Relaxed point defects in CuVO3 (R-3)

Each is one defect in a periodic cell, named by the atoms that it adds and removes. Nearby atoms may have rearranged, and its site needn't be the most stable one. Unless it was free, the lattice is the bulk crystal's, which may come from another functional.

One O vacancy (Cu16O47V16, charge +2), relaxed in r2SCAN:
79
Lattice="-4.9287 -8.5367 0 -9.8574 0 0 -4.9287 -2.8456 -9.3726" pbc="T T T"
V -9.817 -8.613 -9.064
V -14.746 -8.549 -9.063
V -7.354 -4.296 -9.083
V -12.271 -4.309 -9.035
O -9.113 -7.133 -8.38
O -8.895 -9.894 -8.261
O -13.782 -9.848 -8.294
O -16.34 -8.745 -8.28
O -11.416 -8.722 -8.309
O -14.083 -7.099 -8.293
O -11.332 -5.626 -8.28
O -6.433 -5.604 -8.308
O -13.891 -4.468 -8.293
O -8.967 -4.486 -8.305
O -6.695 -2.847 -8.312
O -11.602 -2.862 -8.233
Cu -7.349 -7.16 -7.398
Cu -12.301 -7.146 -7.387
Cu -9.796 -2.883 -7.41
Cu -4.925 -2.893 -7.382
Cu -9.796 -5.747 -6.846
Cu -12.347 -9.927 -6.717
Cu -14.763 -5.641 -6.68
Cu -17.231 -10.001 -6.624
O -15.409 -9.975 -5.761
O -8.278 -8.374 -5.763
O -13.192 -8.304 -5.766
O -15.74 -7.185 -5.805
O -10.767 -7.123 -5.783
O -8.127 -5.732 -5.797
O -5.88 -4.067 -5.787
O -8.464 -2.969 -5.803
O -13.309 -2.946 -5.75
O -10.616 -9.932 -5.737
O -12.963 -5.641 -5.727
V -14.803 -8.447 -5.008
V -9.89 -8.438 -4.984
V -7.454 -4.316 -5.004
V -12.673 -4.22 -4.687
V -5.103 -2.687 -4.451
V -12.356 -7.051 -4.388
V -7.434 -7.132 -4.405
V -9.736 -2.689 -4.389
O -11.428 -3.02 -3.895
O -6.79 -5.623 -3.662
O -8.966 -4.127 -3.657
O -11.405 -8.354 -3.632
O -6.485 -8.416 -3.643
O -9.027 -7.252 -3.608
O -13.949 -7.213 -3.618
O -11.698 -5.58 -3.577
O -4.201 -4.178 -3.612
O -6.619 -2.931 -3.602
O -4.29 -1.37 -3.609
O -9.176 -1.304 -3.528
Cu -9.867 -5.648 -2.697
Cu -2.452 -1.456 -2.718
Cu -5.019 -5.712 -2.635
Cu -7.356 -1.349 -2.625
Cu -9.843 -8.556 -2
Cu -7.396 -4.285 -2.014
Cu -14.769 -8.556 -1.947
Cu -12.279 -4.351 -1.833
O -8.041 -8.601 -1.071
O -10.688 -6.995 -1.066
O -5.768 -6.987 -1.093
O -13.231 -5.892 -1.067
O -8.299 -5.831 -1.097
O -10.459 -4.346 -1.065
O -5.583 -4.344 -1.098
O -8.223 -2.722 -1.063
O -3.302 -2.721 -1.147
O -10.779 -1.581 -1.101
O -5.836 -1.56 -1.065
O -12.937 -8.627 -1.026
V -4.891 -2.893 -0.357
V -12.265 -7.152 -0.271
V -7.382 -7.135 -0.32
V -9.812 -2.858 -0.299

One O vacancy (Cu16O47V16, charge +1, atomic moments summing to 0.8 μB), loosely relaxed in r2SCAN:
79
Lattice="-4.9287 -8.5367 0 -9.8574 0 0 -4.9287 -2.8456 -9.3726" pbc="T T T"
V -14.744 -8.56 -9.063
V -9.818 -8.611 -9.063
V -7.348 -4.304 -9.097
V -12.265 -4.318 -9.044
O -9.114 -7.134 -8.372
O -13.792 -9.862 -8.292
O -8.893 -9.899 -8.263
O -16.342 -8.746 -8.28
O -11.417 -8.723 -8.309
O -14.077 -7.106 -8.297
O -11.326 -5.628 -8.273
O -6.423 -5.611 -8.314
O -13.883 -4.471 -8.297
O -8.958 -4.499 -8.317
O -6.698 -2.847 -8.316
O -11.592 -2.868 -8.243
Cu -7.356 -7.152 -7.389
Cu -12.299 -7.149 -7.381
Cu -9.812 -2.913 -7.393
Cu -4.93 -2.897 -7.392
Cu -9.797 -5.726 -6.818
Cu -12.38 -9.924 -6.711
Cu -14.764 -5.649 -6.684
Cu -17.241 -9.977 -6.635
O -15.442 -9.95 -5.751
O -10.645 -9.898 -5.752
O -8.293 -8.358 -5.773
O -13.206 -8.3 -5.762
O -15.75 -7.175 -5.803
O -10.786 -7.117 -5.776
O -8.144 -5.729 -5.761
O -5.853 -4.058 -5.792
O -8.511 -2.974 -5.819
O -13.305 -2.936 -5.764
O -12.973 -5.634 -5.726
V -9.897 -8.453 -4.989
V -14.821 -8.446 -4.999
V -7.415 -4.289 -4.965
V -12.678 -4.21 -4.689
V -5.09 -2.693 -4.475
V -12.351 -7.052 -4.389
V -7.449 -7.103 -4.405
V -9.732 -2.706 -4.403
O -11.428 -3.027 -3.887
O -11.409 -8.352 -3.619
O -6.491 -8.406 -3.649
O -13.947 -7.214 -3.613
O -9.028 -7.245 -3.599
O -11.701 -5.581 -3.575
O -6.763 -5.64 -3.641
O -4.171 -4.167 -3.575
O -8.975 -4.124 -3.639
O -6.65 -2.94 -3.638
O -4.277 -1.352 -3.63
O -9.18 -1.303 -3.543
Cu -9.868 -5.648 -2.694
Cu -2.447 -1.453 -2.738
Cu -4.989 -5.714 -2.62
Cu -7.354 -1.356 -2.635
Cu -14.766 -8.561 -1.958
Cu -9.835 -8.561 -2.007
Cu -7.388 -4.291 -2.005
Cu -12.275 -4.346 -1.864
O -8.037 -8.606 -1.075
O -10.683 -6.999 -1.067
O -5.76 -6.995 -1.089
O -13.22 -5.889 -1.06
O -8.293 -5.836 -1.087
O -10.46 -4.352 -1.065
O -5.575 -4.351 -1.091
O -8.214 -2.729 -1.065
O -3.293 -2.722 -1.149
O -10.771 -1.586 -1.107
O -5.829 -1.567 -1.069
O -12.934 -8.63 -1.03
V -4.879 -2.892 -0.35
V -12.261 -7.156 -0.27
V -7.373 -7.145 -0.314
V -9.81 -2.865 -0.301

One V vacancy (Cu16O48V15, charge -5), loosely relaxed in r2SCAN:
79
Lattice="-4.9287 -8.5367 0 -9.8574 0 0 -4.9287 -2.8456 -9.3726" pbc="T T T"
V -14.782 -8.543 -9.055
V -9.833 -8.545 -9.1
V -12.329 -4.297 -9.097
V -7.406 -4.248 -9.09
O -11.623 -2.831 -8.354
O -13.851 -9.855 -8.271
O -8.921 -9.868 -8.309
O -16.39 -8.692 -8.277
O -11.449 -8.658 -8.346
O -14.112 -7.074 -8.28
O -9.181 -7.073 -8.317
O -11.383 -5.59 -8.302
O -6.491 -5.59 -8.342
O -13.933 -4.422 -8.306
O -8.996 -4.42 -8.298
O -6.709 -2.795 -8.309
Cu -12.264 -7.115 -7.335
Cu -7.423 -7.072 -7.336
Cu -9.886 -2.889 -7.331
Cu -4.924 -2.848 -7.211
Cu -12.407 -9.983 -6.685
Cu -17.221 -9.877 -6.685
Cu -14.729 -5.755 -6.691
Cu -9.854 -5.703 -6.553
O -10.581 -9.929 -5.955
O -5.824 -4.203 -5.951
O -13.163 -2.94 -5.949
O -15.447 -9.973 -5.792
O -13.213 -8.391 -5.806
O -15.7 -7.245 -5.799
O -8.294 -8.346 -5.737
O -10.809 -7.239 -5.697
O -12.942 -5.714 -5.733
O -8.046 -5.739 -5.682
O -10.715 -4.089 -5.697
O -8.328 -3.003 -5.736
V -14.781 -8.533 -4.989
V -9.878 -8.813 -4.893
V -7.149 -4.154 -4.9
V -12.541 -4.111 -4.895
V -7.488 -7.076 -4.425
V -12.23 -7.046 -4.436
V -9.844 -2.954 -4.431
O -11.426 -8.475 -3.663
O -6.656 -5.669 -3.657
O -11.474 -2.94 -3.652
O -9.209 -1.402 -3.652
O -6.466 -8.399 -3.642
O -13.887 -7.276 -3.648
O -3.813 -4.207 -3.574
O -6.677 -3.127 -3.574
O -4.297 -1.209 -3.584
O -8.948 -7.18 -3.512
O -11.588 -5.724 -3.53
O -9.02 -4.175 -3.527
Cu -4.874 -5.648 -2.79
Cu -7.38 -1.481 -2.777
Cu -2.523 -1.401 -2.777
Cu -9.858 -5.694 -2.599
Cu -14.78 -8.542 -2.081
Cu -9.86 -8.561 -2.011
Cu -12.338 -4.256 -2.006
Cu -7.376 -4.274 -2.015
O -12.998 -8.587 -1.09
O -8.057 -8.56 -1.052
O -10.696 -6.995 -1.051
O -5.777 -6.975 -1.095
O -13.232 -5.821 -1.063
O -5.566 -4.323 -1.089
O -8.276 -2.704 -1.057
O -3.337 -2.662 -1.088
O -5.886 -1.561 -1.093
O -10.791 -1.527 -1.1
O -8.307 -5.77 -1.048
O -10.566 -4.315 -1.039
V -12.32 -7.146 -0.285
V -7.36 -7.1 -0.286
V -4.929 -2.852 -0.3
V -9.887 -2.828 -0.286

One interstitial O atom (Cu16O49V16, charge -2), relaxed in r2SCAN:
81
Lattice="-4.9287 -8.5367 0 -9.8574 0 0 -4.9287 -2.8456 -9.3726" pbc="T T T"
V -14.803 -8.552 -9.092
V -9.949 -8.528 -9.036
V -7.387 -4.333 -9.03
V -12.303 -4.233 -9.04
O -9.213 -7.062 -8.369
O -9.009 -4.457 -8.351
O -13.912 -9.879 -8.314
O -8.948 -9.843 -8.293
O -16.409 -8.656 -8.323
O -14.103 -7.098 -8.323
O -11.377 -5.555 -8.338
O -13.92 -4.419 -8.27
O -6.743 -2.821 -8.282
O -11.5 -8.774 -8.191
O -6.411 -5.583 -8.22
O -11.708 -2.753 -8.24
Cu -12.3 -7.103 -7.433
Cu -7.428 -7.11 -7.402
Cu -9.876 -2.886 -7.41
Cu -4.93 -2.842 -7.284
Cu -9.853 -5.721 -6.78
Cu -17.279 -10 -6.674
Cu -12.29 -10.016 -6.65
Cu -14.785 -5.691 -6.658
O -12.931 -5.818 -5.868
O -8.396 -2.997 -5.862
O -13.18 -8.456 -5.771
O -8.216 -8.353 -5.838
O -10.764 -7.266 -5.795
O -8.054 -5.747 -5.775
O -10.72 -4.141 -5.795
O -15.492 -10.006 -5.748
O -10.481 -10.039 -5.723
O -15.68 -7.229 -5.749
O -5.788 -4.123 -5.718
O -13.266 -2.991 -5.723
V -14.773 -8.563 -4.985
V -9.791 -8.576 -5.032
V -12.359 -4.338 -5.046
V -7.405 -4.229 -5.037
V -12.27 -7.177 -4.434
V -7.372 -7.094 -4.41
V -9.901 -2.892 -4.42
V -4.927 -2.88 -4.097
O -3.938 -4.427 -3.781
O -6.745 -2.898 -3.792
O -11.617 -5.712 -3.667
O -4.102 -1.274 -3.736
O -11.346 -8.455 -3.626
O -6.446 -8.404 -3.604
O -13.871 -7.332 -3.636
O -8.968 -7.267 -3.634
O -6.725 -5.635 -3.622
O -8.94 -4.176 -3.63
O -11.477 -3.051 -3.624
O -9.231 -1.424 -3.633
Cu -4.937 -5.792 -2.683
Cu -9.856 -5.713 -2.703
Cu -7.434 -1.401 -2.663
Cu -2.423 -1.428 -2.649
O -4.947 -2.971 -2.347
Cu -14.8 -8.542 -1.994
Cu -9.855 -8.501 -2.032
Cu -12.3 -4.302 -2.038
Cu -7.447 -4.29 -2.038
O -13.019 -8.557 -1.06
O -8.069 -8.602 -1.062
O -5.826 -6.976 -1.055
O -10.775 -6.93 -1.081
O -8.357 -5.853 -1.077
O -13.317 -5.794 -1.1
O -10.504 -4.293 -1.077
O -8.249 -2.67 -1.07
O -3.13 -2.737 -0.96
O -10.767 -1.53 -1.043
O -5.895 -1.335 -0.957
O -5.856 -4.435 -0.856
V -4.946 -2.853 -0.566
V -7.426 -7.159 -0.273
V -12.385 -7.075 -0.291
V -9.831 -2.842 -0.279

One interstitial O atom (Cu16O49V16, charge -3, atomic moments summing to 0.9 μB), loosely relaxed in r2SCAN:
81
Lattice="-4.9287 -8.5367 0 -9.8574 0 0 -4.9287 -2.8456 -9.3726" pbc="T T T"
V -14.797 -8.548 -9.098
V -9.951 -8.518 -9.047
V -7.392 -4.339 -9.036
V -12.288 -4.226 -9.045
O -9.2 -7.071 -8.367
O -13.911 -9.881 -8.315
O -8.948 -9.841 -8.288
O -16.406 -8.651 -8.322
O -14.091 -7.102 -8.322
O -11.372 -5.55 -8.332
O -9 -4.451 -8.336
O -13.917 -4.424 -8.277
O -6.736 -2.819 -8.284
O -11.5 -8.778 -8.195
O -6.395 -5.585 -8.222
O -11.707 -2.748 -8.234
Cu -12.289 -7.106 -7.435
Cu -7.419 -7.105 -7.402
Cu -9.877 -2.881 -7.408
Cu -4.93 -2.849 -7.283
Cu -9.855 -5.721 -6.781
Cu -17.29 -9.997 -6.673
Cu -12.295 -10.013 -6.655
Cu -14.782 -5.691 -6.662
O -12.934 -5.823 -5.872
O -8.402 -2.988 -5.858
O -15.501 -10.004 -5.753
O -13.182 -8.458 -5.766
O -8.219 -8.347 -5.844
O -10.768 -7.27 -5.796
O -8.057 -5.752 -5.778
O -10.723 -4.138 -5.794
O -10.498 -10.038 -5.714
O -15.678 -7.226 -5.75
O -5.795 -4.125 -5.728
O -13.27 -3 -5.733
V -14.781 -8.564 -4.98
V -9.787 -8.587 -5.021
V -12.369 -4.345 -5.046
V -7.405 -4.224 -5.037
V -12.269 -7.184 -4.438
V -7.378 -7.09 -4.419
V -9.906 -2.893 -4.427
V -4.934 -2.88 -4.089
O -3.922 -4.429 -3.774
O -6.765 -2.936 -3.772
O -4.082 -1.266 -3.751
O -11.611 -5.719 -3.671
O -11.348 -8.461 -3.621
O -6.443 -8.403 -3.612
O -13.871 -7.329 -3.636
O -8.969 -7.262 -3.634
O -6.727 -5.636 -3.62
O -8.956 -4.183 -3.64
O -11.48 -3.047 -3.624
O -9.234 -1.424 -3.631
Cu -4.94 -5.78 -2.685
Cu -9.856 -5.716 -2.699
Cu -7.438 -1.401 -2.661
Cu -2.416 -1.424 -2.651
O -4.937 -2.943 -2.345
Cu -14.799 -8.538 -2
Cu -9.856 -8.495 -2.022
Cu -12.294 -4.306 -2.037
Cu -7.455 -4.293 -2.037
O -8.07 -8.608 -1.066
O -5.827 -6.987 -1.057
O -10.78 -6.932 -1.078
O -8.356 -5.856 -1.074
O -13.318 -5.789 -1.1
O -10.497 -4.296 -1.078
O -8.249 -2.673 -1.072
O -13.031 -8.546 -1.05
O -3.109 -2.731 -0.955
O -10.758 -1.527 -1.046
O -5.927 -1.328 -0.966
O -5.861 -4.442 -0.859
V -4.937 -2.855 -0.564
V -7.42 -7.169 -0.265
V -12.39 -7.067 -0.281
V -9.829 -2.836 -0.271

One interstitial V atom (Cu16O48V17, charge +5), loosely relaxed in r2SCAN:
81
Lattice="-4.9287 -8.5367 0 -9.8574 0 0 -4.9287 -2.8456 -9.3726" pbc="T T T"
V -9.849 -8.62 -9.139
V -14.772 -8.544 -9.051
V -9.826 -5.704 -9.095
V -12.351 -4.234 -9.14
V -7.305 -4.241 -9.14
O -13.812 -9.839 -8.286
O -8.898 -9.837 -8.308
O -16.375 -8.726 -8.288
O -11.427 -8.663 -8.348
O -14.128 -7.06 -8.299
O -9.092 -7.12 -8.279
O -11.428 -5.631 -8.274
O -6.472 -5.581 -8.337
O -13.891 -4.453 -8.316
O -8.981 -4.345 -8.29
O -11.612 -2.843 -8.347
O -6.723 -2.807 -8.311
Cu -4.903 -2.86 -7.651
Cu -12.338 -7.15 -7.339
Cu -7.336 -7.124 -7.338
Cu -9.86 -2.824 -7.337
Cu -12.379 -9.95 -6.73
Cu -17.229 -9.925 -6.725
Cu -14.782 -5.711 -6.724
Cu -9.88 -5.684 -6.402
O -15.442 -10.015 -5.765
O -10.624 -9.951 -5.795
O -13.196 -8.35 -5.777
O -15.759 -7.235 -5.778
O -8.056 -5.73 -5.756
O -5.799 -4.185 -5.764
O -13.212 -2.908 -5.792
O -8.286 -8.411 -5.718
O -10.815 -7.242 -5.748
O -13.028 -5.695 -5.719
O -10.748 -4.087 -5.748
O -8.312 -2.955 -5.728
V -14.798 -8.531 -5.013
V -4.951 -2.809 -4.962
V -9.858 -8.462 -4.918
V -12.288 -4.306 -4.926
V -7.473 -4.294 -4.931
V -12.35 -7.134 -4.361
V -7.381 -7.124 -4.363
V -9.876 -2.82 -4.358
O -11.405 -8.415 -3.579
O -6.444 -8.407 -3.605
O -13.938 -7.301 -3.605
O -9.013 -7.282 -3.602
O -11.666 -5.641 -3.617
O -6.753 -5.648 -3.593
O -8.911 -4.147 -3.603
O -4.068 -4.053 -3.578
O -11.461 -3.011 -3.572
O -6.41 -2.974 -3.579
O -4.321 -1.494 -3.596
O -9.228 -1.36 -3.607
Cu -4.903 -5.713 -2.831
Cu -7.45 -1.428 -2.787
Cu -2.457 -1.377 -2.807
Cu -9.855 -5.685 -2.697
V -4.945 -2.874 -2.339
Cu -14.787 -8.544 -1.996
Cu -9.88 -8.521 -1.874
Cu -12.265 -4.268 -1.902
Cu -7.401 -4.319 -1.881
O -12.976 -8.59 -1.073
O -8.034 -8.58 -1.098
O -10.703 -6.932 -1.089
O -5.772 -6.95 -1.088
O -13.241 -5.816 -1.108
O -8.343 -5.823 -1.087
O -10.486 -4.332 -1.083
O -5.548 -4.205 -1.097
O -8.253 -2.68 -1.121
O -3.452 -2.717 -1.118
O -5.786 -1.646 -1.111
O -10.801 -1.544 -1.088
V -12.286 -7.099 -0.331
V -7.402 -7.104 -0.329
V -9.837 -2.874 -0.331

One interstitial V atom (Cu16O48V17, charge +4, atomic moments summing to 0.8 μB), loosely relaxed in r2SCAN:
81
Lattice="-4.9287 -8.5367 0 -9.8574 0 0 -4.9287 -2.8456 -9.3726" pbc="T T T"
V -14.769 -8.553 -9.058
V -9.865 -8.593 -9.139
V -9.817 -5.741 -9.101
V -7.331 -4.273 -9.137
V -12.331 -4.245 -9.137
O -13.817 -9.851 -8.283
O -8.888 -9.839 -8.328
O -16.371 -8.723 -8.29
O -11.437 -8.677 -8.338
O -14.117 -7.069 -8.304
O -11.434 -5.624 -8.263
O -6.461 -5.591 -8.327
O -13.888 -4.45 -8.329
O -8.982 -4.355 -8.271
O -11.605 -2.846 -8.344
O -6.736 -2.817 -8.328
O -9.096 -7.135 -8.217
Cu -4.91 -2.855 -7.674
Cu -12.331 -7.148 -7.331
Cu -7.329 -7.127 -7.321
Cu -9.867 -2.834 -7.327
Cu -17.239 -9.928 -6.734
Cu -12.385 -9.947 -6.744
Cu -14.774 -5.703 -6.736
Cu -9.873 -5.686 -6.387
O -15.453 -10.007 -5.762
O -10.62 -9.937 -5.846
O -13.2 -8.352 -5.774
O -15.753 -7.224 -5.78
O -5.801 -4.182 -5.789
O -13.21 -2.915 -5.802
O -8.277 -8.399 -5.727
O -10.827 -7.236 -5.736
O -13.038 -5.692 -5.72
O -8.045 -5.722 -5.736
O -10.754 -4.089 -5.737
O -8.322 -2.948 -5.736
V -14.802 -8.523 -5.006
V -4.967 -2.788 -4.964
V -9.846 -8.478 -4.923
V -12.309 -4.294 -4.928
V -7.451 -4.264 -4.928
V -12.343 -7.136 -4.362
V -7.382 -7.103 -4.358
V -9.884 -2.814 -4.358
O -4.311 -1.464 -3.655
O -11.41 -8.42 -3.579
O -6.446 -8.398 -3.608
O -13.941 -7.293 -3.606
O -9.013 -7.272 -3.601
O -11.669 -5.641 -3.618
O -6.748 -5.64 -3.574
O -8.916 -4.139 -3.605
O -4.063 -4.052 -3.568
O -11.468 -3 -3.566
O -6.427 -2.966 -3.631
O -9.229 -1.355 -3.605
Cu -4.898 -5.708 -2.799
Cu -7.452 -1.427 -2.774
Cu -2.44 -1.372 -2.78
Cu -9.857 -5.682 -2.697
V -4.93 -2.853 -2.346
Cu -14.784 -8.548 -1.994
Cu -9.886 -8.521 -1.899
Cu -12.26 -4.269 -1.917
Cu -7.417 -4.323 -1.908
O -12.973 -8.589 -1.074
O -8.038 -8.592 -1.116
O -5.773 -6.96 -1.09
O -10.702 -6.938 -1.085
O -13.234 -5.81 -1.111
O -8.34 -5.834 -1.083
O -10.484 -4.338 -1.085
O -8.246 -2.692 -1.127
O -3.429 -2.73 -1.059
O -10.798 -1.554 -1.087
O -5.79 -1.642 -1.121
O -5.546 -4.232 -1.037
V -12.299 -7.095 -0.33
V -7.4 -7.127 -0.333
V -9.828 -2.879 -0.334

O in place of one Cu atom (Cu15O49V16, charge +1), loosely relaxed in r2SCAN:
80
Lattice="-4.9287 -8.5367 0 -9.8574 0 0 -4.9287 -2.8456 -9.3726" pbc="T T T"
V -7.53 -4.474 -9.168
V -14.852 -8.556 -9.069
V -9.886 -8.576 -9.067
V -12.421 -4.261 -9.043
O -6.787 -2.841 -8.642
O -13.876 -9.872 -8.385
O -11.521 -8.729 -8.376
O -8.904 -9.777 -8.308
O -16.413 -8.692 -8.262
O -14.14 -7.113 -8.34
O -9.277 -7.08 -8.303
O -11.458 -5.6 -8.315
O -6.528 -5.601 -8.283
O -13.967 -4.527 -8.295
O -9.049 -4.436 -8.263
O -11.732 -2.813 -8.275
Cu -12.356 -7.15 -7.384
Cu -7.433 -7.105 -7.357
Cu -9.854 -2.804 -7.381
O -6.149 -2.643 -7.44
Cu -17.343 -10.028 -6.729
Cu -9.829 -5.707 -6.678
Cu -14.735 -5.558 -6.703
Cu -12.154 -9.933 -6.561
O -15.386 -9.985 -5.797
O -13.085 -8.413 -5.791
O -8.184 -8.382 -5.785
O -15.617 -7.187 -5.793
O -12.925 -5.714 -5.757
O -10.665 -4.092 -5.784
O -10.716 -7.219 -5.745
O -7.989 -5.736 -5.742
O -8.258 -2.962 -5.736
O -13.196 -2.937 -5.681
O -5.712 -4.185 -5.572
O -10.464 -9.937 -5.543
V -14.736 -8.523 -5.039
V -7.32 -4.266 -4.952
V -12.267 -4.242 -5.003
V -9.747 -8.476 -4.931
V -12.244 -7.096 -4.379
V -7.307 -7.087 -4.406
V -9.784 -2.832 -4.388
V -4.864 -2.821 -4.321
O -6.351 -8.403 -3.653
O -13.854 -7.241 -3.665
O -8.901 -7.255 -3.614
O -6.681 -5.657 -3.581
O -11.581 -5.63 -3.618
O -8.873 -4.138 -3.588
O -11.385 -2.981 -3.624
O -9.131 -1.36 -3.634
O -11.321 -8.364 -3.544
O -3.901 -4.139 -3.549
O -6.473 -2.983 -3.54
O -4.161 -1.37 -3.536
Cu -9.848 -5.704 -2.687
Cu -4.874 -5.699 -2.7
Cu -7.365 -1.398 -2.683
Cu -2.365 -1.419 -2.71
Cu -14.832 -8.539 -2.008
Cu -9.898 -8.521 -1.978
Cu -12.333 -4.266 -2.02
Cu -7.408 -4.246 -2.026
O -8.1 -8.59 -1.16
O -5.818 -6.928 -1.153
O -8.405 -5.778 -1.177
O -13.053 -8.587 -1.064
O -10.786 -6.958 -1.059
O -13.306 -5.814 -1.097
O -10.597 -4.321 -1.053
O -5.653 -4.31 -1.097
O -8.302 -2.686 -1.102
O -3.401 -2.748 -1.053
O -10.839 -1.614 -1.141
O -5.92 -1.529 -1.065
V -7.454 -7.082 -0.444
V -12.393 -7.12 -0.297
V -9.874 -2.858 -0.318
V -5.076 -2.868 -0.28

O in place of one Cu atom (Cu15O49V16, charge -1), loosely relaxed in r2SCAN:
80
Lattice="-4.9287 -8.5367 0 -9.8574 0 0 -4.9287 -2.8456 -9.3726" pbc="T T T"
V -14.742 -8.548 -9.084
V -9.771 -8.523 -9.071
V -12.312 -4.263 -9.052
V -7.319 -4.274 -9.069
O -6.149 -2.799 -8.708
O -11.404 -8.733 -8.354
O -13.784 -9.839 -8.347
O -8.802 -9.763 -8.303
O -16.316 -8.675 -8.299
O -14.039 -7.102 -8.347
O -9.146 -7.074 -8.271
O -11.365 -5.581 -8.295
O -6.395 -5.593 -8.324
O -13.867 -4.526 -8.322
O -9.006 -4.46 -8.292
O -11.639 -2.809 -8.277
O -7.053 -3.069 -7.629
Cu -12.286 -7.153 -7.386
Cu -7.341 -7.112 -7.371
Cu -9.823 -2.82 -7.377
Cu -17.373 -10.006 -6.697
Cu -9.866 -5.675 -6.681
Cu -14.783 -5.545 -6.736
Cu -12.352 -9.93 -6.566
O -15.495 -9.995 -5.787
O -13.21 -8.374 -5.775
O -8.286 -8.38 -5.752
O -15.73 -7.203 -5.795
O -10.815 -7.226 -5.769
O -10.57 -9.975 -5.677
O -13.021 -5.714 -5.741
O -8.082 -5.728 -5.739
O -10.744 -4.117 -5.731
O -8.389 -2.978 -5.661
O -13.255 -2.95 -5.688
O -5.796 -4.165 -5.629
V -14.833 -8.538 -5.021
V -9.885 -8.537 -4.969
V -12.342 -4.258 -4.964
V -7.396 -4.282 -4.936
V -12.353 -7.106 -4.392
V -7.422 -7.113 -4.4
V -9.864 -2.868 -4.357
V -4.937 -2.842 -4.385
O -11.412 -8.401 -3.603
O -6.479 -8.421 -3.643
O -13.945 -7.265 -3.62
O -9.004 -7.267 -3.595
O -11.673 -5.659 -3.608
O -6.763 -5.652 -3.599
O -8.955 -4.156 -3.552
O -4.003 -4.143 -3.564
O -11.477 -3.022 -3.581
O -6.533 -2.996 -3.56
O -9.225 -1.37 -3.625
O -4.272 -1.37 -3.582
Cu -9.88 -5.702 -2.675
Cu -4.932 -5.662 -2.699
Cu -7.399 -1.389 -2.702
Cu -2.465 -1.413 -2.691
Cu -14.756 -8.559 -2.015
Cu -9.809 -8.538 -1.98
Cu -12.298 -4.244 -1.988
Cu -7.317 -4.245 -1.996
O -5.727 -6.891 -1.21
O -10.754 -1.602 -1.163
O -12.965 -8.571 -1.061
O -10.688 -6.965 -1.074
O -13.196 -5.783 -1.082
O -8.276 -5.777 -1.146
O -10.481 -4.328 -1.081
O -8.208 -2.671 -1.127
O -5.829 -1.512 -1.067
O -8.009 -8.553 -1.026
O -5.524 -4.281 -1.041
O -3.277 -2.66 -1.026
V -7.296 -7.032 -0.385
V -12.298 -7.11 -0.29
V -9.793 -2.85 -0.341
V -4.899 -2.785 -0.269

O in place of one Cu atom (Cu15O49V16, charge -3), loosely relaxed in r2SCAN:
80
Lattice="-4.9287 -8.5367 0 -9.8574 0 0 -4.9287 -2.8456 -9.3726" pbc="T T T"
V -9.938 -8.488 -9.155
V -14.819 -8.528 -9.074
V -7.436 -4.311 -9.141
V -12.367 -4.246 -9.076
O -8.914 -9.728 -8.463
O -13.912 -9.859 -8.371
O -6.829 -2.813 -8.449
O -11.469 -8.704 -8.304
O -16.426 -8.645 -8.349
O -14.133 -7.073 -8.3
O -9.226 -7.036 -8.343
O -11.42 -5.579 -8.318
O -6.517 -5.589 -8.336
O -13.924 -4.503 -8.33
O -9.049 -4.395 -8.333
O -11.722 -2.799 -8.289
Cu -7.438 -7.138 -7.362
Cu -9.868 -2.8 -7.357
Cu -12.304 -7.16 -7.333
Cu -17.847 -10.154 -6.861
Cu -11.628 -10.491 -6.816
Cu -14.728 -5.722 -6.793
Cu -9.837 -5.697 -6.691
O -4.866 -2.61 -6.464
O -15.273 -10.058 -5.801
O -8.393 -8.432 -5.804
O -13.189 -8.222 -5.757
O -15.767 -7.314 -5.818
O -12.948 -5.629 -5.767
O -8.185 -3.062 -5.818
O -10.819 -7.126 -5.669
O -8.071 -5.834 -5.715
O -10.585 -4.138 -5.691
O -5.767 -4.538 -5.591
O -12.769 -2.768 -5.397
O -11.046 -9.684 -5.253
V -14.759 -8.565 -5.039
V -9.906 -8.444 -4.862
V -12.202 -4.297 -4.887
V -7.332 -4.332 -4.938
V -4.869 -2.805 -4.729
V -7.385 -7.168 -4.421
V -9.757 -2.846 -4.384
V -12.369 -7.084 -4.346
O -6.438 -8.515 -3.679
O -3.922 -4.094 -3.678
O -6.461 -3.147 -3.668
O -9.061 -1.356 -3.661
O -4.31 -1.375 -3.669
O -8.984 -7.279 -3.577
O -13.99 -7.221 -3.615
O -11.641 -5.607 -3.555
O -8.851 -4.178 -3.591
O -6.742 -5.802 -3.538
O -11.23 -2.978 -3.458
O -11.469 -8.231 -3.382
Cu -4.915 -5.571 -2.787
Cu -7.263 -1.5 -2.814
Cu -2.523 -1.459 -2.809
Cu -9.832 -5.679 -2.658
Cu -14.79 -8.524 -2.052
Cu -9.911 -8.521 -1.97
Cu -7.396 -4.258 -2.016
Cu -12.315 -4.206 -2.011
O -8.105 -8.569 -1.18
O -13.272 -5.766 -1.201
O -13.031 -8.548 -1.068
O -5.845 -6.953 -1.117
O -10.745 -6.914 -1.079
O -8.353 -5.779 -1.091
O -10.524 -4.288 -1.069
O -5.623 -4.293 -1.102
O -8.276 -2.68 -1.123
O -3.369 -2.663 -1.115
O -10.79 -1.517 -1.106
O -5.925 -1.53 -1.102
V -12.384 -7.051 -0.367
V -7.445 -7.143 -0.355
V -9.853 -2.802 -0.325
V -4.969 -2.812 -0.3
